Relaxed structures: amorphous As46Ge24S30

A learned potential made each cell by melting and quenching, and DFT then relaxed it at 0 K.

A cell of the glass, with its volume free (As46Ge24S30), relaxed in r2SCAN+rVV10:
100
Lattice="13.5577 0 0 0 13.5577 0 0 0 13.5577" pbc="T T T"
S 12.238 9.178 0.111
S 7.491 13.428 0.107
S 5.312 5.818 0.252
Ge 1.036 12.95 0.324
Ge 6.941 2.039 0.377
S 8.65 3.48 0.393
S 12.35 12.799 0.504
As 2.082 10.775 0.702
As 9.199 7.411 0.935
As 13.426 3.505 1.448
As 5.786 9.212 1.438
As 12.404 5.789 1.469
Ge 12.347 10.839 1.611
Ge 4.458 7.251 1.743
As 8.624 9.676 1.745
As 4.253 13.071 1.668
S 2.255 7.515 1.935
As 2.102 0.799 2.039
As 9.923 2.722 2.088
As 5.901 2.643 2.562
S 0.825 10.593 2.564
S 8.739 6.265 2.823
Ge 4.681 10.89 2.825
Ge 10.598 4.96 2.901
As 10.075 13.061 2.857
As 10.542 10.608 3.199
As 5.779 0.311 3.381
As 1.371 6.119 3.52
Ge 8.086 2.461 3.75
As 12.21 0.422 3.839
S 5.321 6.858 3.775
S 6.664 11.047 4.006
S 3.493 10.095 4.58
Ge 3.536 6.065 4.816
As 8.795 0.314 4.909
As 11.476 7.419 4.924
S 4.127 3.864 5.028
As 0.347 7.904 5.048
S 13.347 4.033 5.114
As 12.984 12.009 5.197
S 8.012 4.188 5.273
As 11.256 4.955 5.307
As 10.828 1.651 5.481
Ge 4.669 0.349 5.685
Ge 5.441 10.354 5.734
As 2.355 1.345 5.891
Ge 6.049 3.761 6.22
As 8.85 9.555 6.258
As 6.632 8.373 6.705
S 11.35 11.737 6.677
S 6.165 1.624 6.828
As 3.385 7.22 6.946
Ge 0.924 13.125 6.891
Ge 0.967 6.767 7.103
S 5.201 12.15 7.056
As 10.718 8.191 7.223
Ge 0.335 4.349 7.316
Ge 11.229 0.296 7.471
Ge 2.458 3.056 7.729
S 1.817 11.221 7.683
S 6.009 4.926 8.126
Ge 3.77 5.167 8.135
As 9.376 6.302 8.117
As 8.229 10.844 8.286
S 12.091 3.575 8.38
S 13.24 0.57 8.472
As 9.085 0.247 8.658
S 0.26 7.937 8.884
As 8.347 2.568 9.061
As 6.657 9.142 9.084
As 4.354 0.682 9.407
Ge 10.915 5.045 9.625
As 10.243 10.786 9.74
S 2.986 2.403 9.848
Ge 8.384 7.652 9.942
Ge 2.173 11.205 9.894
S 3.495 9.374 9.97
S 3.142 5.716 10.247
Ge 2.065 7.682 10.194
Ge 6.541 1.47 10.523
S 9.695 3.388 10.657
S 0.165 10.801 10.865
As 9.779 13.008 10.87
S 7.531 6.014 11.23
As 12.459 5.988 11.328
As 3.442 12.82 11.296
As 9.905 8.971 11.378
As 0.23 3.83 11.458
As 7.359 12.863 11.473
As 1.456 0.643 11.841
S 5.888 2.874 12.141
S 1.541 7.584 12.342
As 6.156 9.417 12.581
Ge 0.633 9.595 12.692
As 8.502 10.373 12.904
As 12.049 2.822 13.019
As 10.975 5.099 13.092
Ge 7.029 7.135 13.103
As 2.84 2.007 13.453
As 1.678 4.227 13.481

A cell of the glass, with its volume free (As46Ge24S30), relaxed in r2SCAN+rVV10:
100
Lattice="13.606 0 0 0 13.606 0 0 0 13.606" pbc="T T T"
S 3.132 7.167 0.034
Ge 9.431 0.573 0.132
As 4.529 12.935 0.074
S 10.311 2.608 0.229
As 2.367 0.318 0.341
S 2.275 3.716 0.847
As 0.404 12.575 0.95
As 6.182 2.136 1.139
S 7.505 0.317 1.215
S 10.548 12.546 1.152
Ge 6.255 5.366 1.55
S 7.486 7.219 1.915
As 5.69 8.581 1.891
As 13.238 1.1 1.984
S 7.638 3.682 2.023
Ge 12.663 5.551 2.1
S 2.988 10.23 2.233
Ge 4.635 11.764 2.228
S 11.14 7.275 2.266
As 1.952 1.28 2.766
Ge 2.483 4.875 2.769
As 6.744 10.605 2.819
As 1.088 6.867 2.954
Ge 1.276 11.461 2.996
Ge 10.431 12.94 3.37
As 4.751 5.35 3.477
As 4.454 7.743 3.906
S 9.232 1.127 3.999
S 4.427 13.14 4.008
As 12.673 0.072 4.142
As 10.156 10.63 4.221
As 10.258 7.221 4.314
As 1.673 3.143 4.382
As 11.861 4.138 4.379
As 9.613 4.828 4.436
As 0.131 9.741 4.411
As 2.196 13.179 4.505
Ge 11.177 1.855 4.979
As 5.859 2.76 5.026
As 0.761 6.227 5.32
Ge 6.618 10.185 5.296
As 6.349 7.748 5.513
As 12.113 11.097 5.691
S 1.838 9.952 5.894
Ge 3.58 2.839 5.991
S 6.539 4.582 6.105
As 12.084 7.047 6.068
As 8.739 11.16 6.144
Ge 2.355 7.8 6.557
As 6.346 0.904 6.69
S 5.156 11.209 6.703
As 9.729 5.454 7.193
As 3.888 0.716 7.252
As 10.334 2.115 7.302
As 11.948 9.217 7.281
As 4.811 7.467 7.419
S 3.248 4.467 7.523
As 9.459 9.154 7.475
As 11.795 4.156 7.634
Ge 7.704 4.088 7.975
S 0.71 2.082 8.386
Ge 5.286 9.679 8.362
S 11.195 0.339 8.459
S 7.061 1.977 8.528
S 1.165 7.518 8.532
Ge 2.618 11.832 8.536
As 0.062 11.723 8.905
Ge 2.52 3.236 9.249
As 10.16 6.693 9.385
As 9.476 10.704 9.423
As 4.179 1.417 9.61
S 6.579 5.218 9.618
Ge 0.427 0.36 9.808
S 3.592 10.069 9.824
Ge 7.185 10.003 9.983
As 11.52 4.754 10.124
As 2.672 6.994 10.114
As 9.665 3.194 10.164
S 2.625 13.52 10.482
Ge 10.837 1.117 10.556
As 12.386 8.274 10.594
Ge 8.126 6.447 10.682
As 1.636 4.843 10.953
Ge 13.481 10.472 10.989
S 6.428 11.667 11.279
S 7.013 8.25 11.428
As 10.406 9.549 11.447
S 12.849 1.11 11.588
S 9.193 13.558 11.591
S 11.731 11.285 12.12
Ge 1.638 8.013 12.182
Ge 4.651 10.606 12.264
As 6.387 2.769 12.367
Ge 8.779 3.52 12.408
S 1.67 10.291 12.386
As 5.653 5.091 12.739
S 8.887 5.728 12.712
Ge 3.207 5.021 12.884
As 12.945 7.793 13.024
S 12.781 5.583 13.35

A cell of the glass, with its volume free (As46Ge24S30), relaxed in r2SCAN+rVV10:
100
Lattice="13.6666 0 0 0 13.6666 0 0 0 13.6666" pbc="T T T"
Ge 13.619 6.946 0.018
S 6.398 1.949 0.128
As 11.644 1.816 0.174
As 2.531 1.814 0.446
As 9.724 3.363 0.565
As 5.035 5.116 0.652
S 10.694 9.185 0.713
As 8.207 12.109 0.711
S 4.718 8.84 0.87
As 0.879 0.052 0.991
S 0.937 9.008 1.087
As 1.084 3.712 1.223
Ge 10.062 7.1 1.343
As 3.534 6.995 1.362
As 2.669 12.103 1.677
As 7.693 7.005 2.038
As 9.862 13.411 2.005
Ge 6.33 1.206 2.298
Ge 8.793 1.888 2.356
As 6.414 12.405 2.372
Ge 11.126 3.945 2.545
Ge 3.828 1.497 2.557
As 13.174 2.553 2.807
Ge 0.925 10.619 2.751
S 11.474 6.157 2.854
As 7.345 9.314 3.082
As 12.308 11.389 3.34
S 9.304 10.264 3.537
S 3.424 3.458 3.59
S 7.846 5.428 3.605
S 2.915 13.359 3.583
S 3.979 9.995 3.977
Ge 8.502 12.458 4.012
S 9.964 2.78 4.11
S 4.372 6.363 4.747
As 1.353 9.29 4.729
As 12.377 9.273 4.661
Ge 0.084 3.411 5.076
S 0.973 5.578 5.05
As 13.2 12.888 5.085
Ge 4.657 8.518 5.346
As 7.089 8.626 5.414
As 6.862 2.928 5.733
Ge 7.874 6.341 5.685
Ge 3.35 2.993 5.771
S 1.421 1.972 6.162
Ge 0.988 11.189 6.221
Ge 3.06 5.399 6.258
S 12.035 3.55 6.503
As 5.047 1.485 6.612
S 9.929 6.497 6.556
As 11.322 12.535 6.643
S 6.16 11.569 6.698
As 0.185 6.943 6.806
As 11.449 10.018 6.873
S 2.692 12.438 6.991
As 6.381 4.971 7.116
As 8.836 2.535 7.216
S 3.676 8.788 7.352
Ge 7.934 10.095 7.396
Ge 4.245 10.948 7.555
As 8.265 0.156 7.655
Ge 12.906 4.974 8.003
As 13.603 9.874 8.042
As 2.127 6.391 8.353
As 12.877 13.418 8.427
Ge 9.466 6.012 8.745
S 6.854 8.501 8.699
As 4.842 2.409 8.937
As 7.863 4.092 8.887
S 1.182 4.414 9.021
As 6.601 0.732 9.378
S 11.473 5.326 9.644
As 9.477 13.127 9.75
S 3.329 0.94 9.786
As 11.302 1.103 9.818
S 4.467 10.895 9.778
As 12.882 11.399 9.825
Ge 8.18 7.563 10.308
Ge 4.817 12.985 10.339
As 1.417 12.206 10.65
As 4.945 5.75 10.682
S 9.79 9.256 10.678
As 8.252 1.175 11.072
As 3.711 7.914 11.134
S 0.671 2.198 11.465
S 13.082 8.298 11.772
As 11.458 0.07 12.101
Ge 0.271 0.075 12.237
S 1.985 10.686 12.201
Ge 10.868 8.289 12.314
As 3.521 4.517 12.405
As 5.666 8.558 12.549
S 5.137 12.597 12.488
As 6.533 6.204 12.589
As 13.206 3.561 12.84
Ge 7.089 0.025 12.899
S 10.335 6.192 12.915
As 2.425 6.697 12.864
Ge 13.562 10.363 13.109

A cell of the glass, with its volume free (As46Ge24S30), relaxed in r2SCAN+rVV10:
100
Lattice="13.6345 0 0 0 13.6345 0 0 0 13.6345" pbc="T T T"
S 9.696 2.843 0.106
As 7.105 5.716 0.209
Ge 8.796 10.595 0.309
As 4.616 3.479 0.47
As 6.857 9.106 0.822
S 12.656 10.642 0.796
Ge 0.412 2.378 1.035
As 4.713 5.901 0.96
S 2.078 0.697 1.546
S 11.763 5.294 1.579
S 1.528 7.187 1.78
Ge 9.168 1.839 2.024
As 8.528 7.744 2.053
As 7.874 13.376 2.293
S 7.967 3.651 2.55
Ge 0.15 5.583 2.588
Ge 12.071 9.126 2.592
S 1.186 3.657 2.85
Ge 9.65 9.997 2.808
S 11.196 1.721 2.957
As 4.986 8.469 3.222
As 1.111 13.294 3.248
S 2.509 11.512 3.304
As 4.523 1.397 3.373
As 9.666 12.376 3.663
As 7.016 7.156 3.878
Ge 1.66 7.76 3.96
As 6.068 10.533 4.176
S 12.701 10.682 4.218
As 4.811 3.678 4.308
As 6.816 0.633 4.372
Ge 7.174 3.116 4.537
Ge 1.16 10.108 4.538
S 13.584 6.451 4.649
Ge 9.994 5.08 4.76
As 2.621 0.938 4.919
As 8.051 9.161 4.913
As 3.801 7.24 5.042
Ge 11.141 1.814 5.212
S 11.844 3.836 5.672
As 8.258 12.682 5.685
S 12.78 0.346 5.824
S 10.187 7.074 6.1
As 2.03 3.001 6.207
S 8.316 3.984 6.168
As 5.5 10.675 6.585
As 4.402 3.397 6.73
As 9.398 0.933 6.801
Ge 3.746 8.994 6.781
As 1.629 10.311 6.966
As 3.22 13.361 6.977
As 5.279 1.091 7.177
S 10.85 11.029 7.214
As 6.47 6.937 7.321
As 7.388 9.257 7.378
Ge 11.361 13.195 7.366
As 0.167 8.368 7.486
As 1.594 1.315 8
Ge 9.894 6.58 8.208
As 2.649 6.228 8.343
Ge 11.971 9.583 8.564
S 11.239 4.847 8.674
As 4.573 7.747 8.775
S 7.833 6.106 8.97
S 12.197 0.235 9.321
S 10.416 8.331 9.522
As 5.389 1.313 9.642
Ge 3.093 2.251 9.72
As 1.081 7.684 9.687
S 9.038 11.969 9.966
As 4.339 12.72 10.121
Ge 3.142 4.668 10.177
As 1.155 11.658 10.212
S 9.342 2.415 10.275
As 2.592 9.614 10.287
Ge 10.638 4.194 10.702
As 12.612 10.617 10.729
Ge 11.061 12.51 10.682
As 5.348 5.42 10.813
As 5.879 10.836 10.811
S 2.037 1.55 11.566
S 12.525 3.849 11.834
Ge 7.854 11.861 11.922
S 1.857 5.095 11.962
S 9.822 5.815 12.031
Ge 9.317 1.318 12.219
As 6.325 3.804 12.344
S 7.316 0.375 12.442
As 4.38 7.066 12.393
As 6.794 7.721 12.39
As 3.837 13.107 12.51
S 13.181 7.424 12.618
As 1.556 12.067 12.636
S 9.844 8.94 12.737
S 10.991 13.505 12.656
Ge 12.004 9.317 12.831
As 2.553 9.713 12.77
Ge 11.857 5.662 13.001
As 4.782 10.799 13.028
Ge 2.301 3.204 13.143

A cell of the glass, with its volume free (As46Ge24S30), relaxed in r2SCAN+rVV10:
100
Lattice="13.6892 0 0 0 13.6892 0 0 0 13.6892" pbc="T T T"
As 1.927 0.923 0.227
S 2.187 6.442 0.466
S 4.655 3.738 0.734
As 13.622 2.276 0.789
As 5.943 7.397 0.831
Ge 3.612 8.11 0.908
As 11.408 5.039 1.214
As 13.301 12.521 1.213
As 10.213 0.503 1.279
Ge 9.001 5.53 1.271
As 7.953 10.869 1.49
As 12.429 7.185 1.757
As 10.293 10.156 1.85
S 8.13 3.605 2.028
As 0.884 5.951 2.227
S 2.829 0.855 2.272
Ge 4.18 2.592 2.615
S 8.71 7.268 2.645
As 11.194 12.326 2.607
S 3.103 9.132 2.841
S 5.169 12.244 3.066
Ge 6.509 7.788 3.181
As 11.791 3.733 3.274
As 7.006 13.469 3.48
Ge 1.499 7.825 3.695
Ge 9.422 3.739 3.892
S 6.079 5.616 3.905
S 2.877 3.906 4.01
As 6.044 2.003 4.106
As 11.657 7.269 4.095
As 13.254 9.173 4.344
Ge 7.081 10.148 4.317
S 9.364 1.667 4.817
As 12.671 5.183 5.039
Ge 4.278 5.258 5.113
S 2.089 11.794 5.064
Ge 4.305 12.363 5.192
S 9.059 9.277 5.28
As 4.452 1.11 5.734
As 2.693 7.04 5.746
As 8.717 4.946 5.963
As 13.071 1.406 6.153
As 7.292 13.024 6.263
Ge 8.747 7.399 6.436
As 11.237 11.93 6.404
Ge 10.767 2.157 6.514
As 5.863 10.968 6.515
As 0.05 8.884 6.702
As 3.718 9.084 6.719
As 10.954 4.624 6.847
As 1.819 10.648 7.026
S 5.083 4.548 7.059
As 6.26 1.174 7.312
S 6.662 7.557 7.334
As 2.384 2.59 7.555
As 13.041 13.131 7.62
Ge 11.751 9.933 7.728
As 0.027 3.156 7.77
As 9.239 12.527 7.774
As 1.731 6.354 7.911
Ge 10.182 8.109 8.332
As 9.745 1.147 8.525
As 3.397 4.597 8.579
As 3.386 7.949 8.888
S 3.391 12.917 9.17
S 11.692 6.721 9.251
Ge 7.292 7.071 9.416
As 11.699 0.082 9.587
Ge 3.086 1.401 9.588
S 8.04 4.955 9.703
S 12.722 10.321 9.766
Ge 12.906 2.172 9.882
S 8.725 8.712 9.93
S 7.146 13.269 10.136
S 5.371 10.264 10.27
Ge 1.921 9.493 10.377
Ge 5.107 12.464 10.545
Ge 12.527 8.238 10.659
As 4.842 2.594 10.898
S 1.212 1.67 11.012
S 5.771 6.865 11.05
S 0.871 7.531 11.12
As 7.065 1.451 11.348
S 11.875 3.53 11.27
As 1.765 3.902 11.432
As 7.013 5.03 11.734
S 9.865 11.701 11.947
S 11.141 8.252 12.4
Ge 5.335 10.33 12.546
S 8.882 5.839 12.74
Ge 3.37 2.711 12.911
Ge 13.421 4.29 12.885
S 3.235 9.543 12.898
As 4.735 12.703 12.963
Ge 11.123 10.328 13.239
As 12.204 0.512 13.423
As 7.292 9.137 13.418
As 6.674 0.402 13.535
S 13.306 10.765 13.503
Ge 8.733 12.689 13.662

A cell of the glass, with its volume free (As46Ge24S30), relaxed in r2SCAN+rVV10:
100
Lattice="13.7432 0 0 0 13.7432 0 0 0 13.7432" pbc="T T T"
As 4.37 3.451 0.07
As 10.425 0.294 0.517
Ge 12.909 8.724 0.481
As 3.987 9.374 0.467
As 2.625 13.235 0.476
As 12.655 12.058 0.571
As 2.883 5.385 0.679
As 7.428 1.958 0.803
S 10.734 9.053 0.763
Ge 7.569 7.378 0.86
As 1.917 10.559 1.115
As 0.664 4.362 1.246
As 0.404 0.201 1.421
S 5.371 10.948 1.411
As 8.164 13.36 1.351
S 5.669 6.235 1.471
As 11.09 3.234 1.783
As 10.555 5.675 1.865
S 4.014 0.184 2.089
Ge 3.8 2.432 2.233
As 0.467 9.127 2.599
As 12.703 11.078 2.945
S 7.903 8.158 3.001
As 1.629 3.119 3.177
As 9.214 2.703 3.294
Ge 5.907 7.226 3.438
As 8.745 5.159 3.498
S 5.527 2.934 3.556
Ge 5.364 10.599 3.633
As 0.735 12.76 3.579
As 2.659 5.309 3.759
S 13.179 5.98 4.014
S 4.296 8.685 3.997
As 11.642 7.59 4.303
S 7.45 10.875 4.402
Ge 4.476 4.348 4.928
S 4.378 12.043 5.053
S 10.825 13.487 5.098
Ge 13.008 0.35 5.175
S 12.585 2.591 5.241
Ge 1.265 6.904 5.177
Ge 10.417 1.958 5.27
S 5.96 5.987 5.32
S 7.194 0.656 5.373
As 10.148 5.939 5.398
Ge 6.49 12.323 5.817
As 12.557 8.761 6.303
As 8.591 7.506 6.533
S 3.917 3.354 6.872
S 9.387 2.681 7.204
S 1.168 5.792 7.233
Ge 10.279 9.206 7.231
As 0.42 0.416 7.379
Ge 7.481 1.504 7.396
As 1.111 11.769 7.57
As 9.616 11.528 7.804
Ge 13.137 6.925 7.915
As 11.444 5.139 8.101
As 7.136 11.648 8.087
Ge 5.754 3.189 8.161
As 6.673 5.452 8.195
As 12.037 0.667 8.634
Ge 9.519 6.576 8.616
S 13.109 10.897 8.649
S 7.483 13.669 9.023
As 1.454 3.152 9.21
As 4.789 6.762 9.166
S 6.223 8.536 9.301
S 10.462 8.502 9.478
S 4.005 13.498 9.552
Ge 2.261 12.091 9.727
S 8.124 5.376 9.924
S 13.733 7.784 9.95
Ge 12.941 2.472 10.11
Ge 9.167 10.482 10.136
Ge 12.607 12.519 10.125
Ge 3.162 1.682 10.333
S 4.986 3.011 10.259
As 11.442 4.441 10.451
S 2.899 10.068 10.524
S 0.864 13.154 11.11
As 1.462 4.63 11.208
Ge 13.176 6.032 11.162
As 5.147 6.192 11.571
Ge 5.951 8.576 11.552
As 11.051 11.387 11.609
As 9.863 13.535 11.909
As 4.525 10.574 12.014
As 2.77 6.508 12.198
S 12.865 1.857 12.316
S 6.71 1.186 12.497
Ge 10.012 7.908 12.542
As 7.552 12.835 12.7
As 2.949 1.697 12.826
Ge 0.913 2.991 13.016
As 7.808 9.223 13.005
As 0.338 10.48 12.967
S 13.069 6.566 13.355
As 9.693 2.598 13.598
As 9.081 5.771 13.67
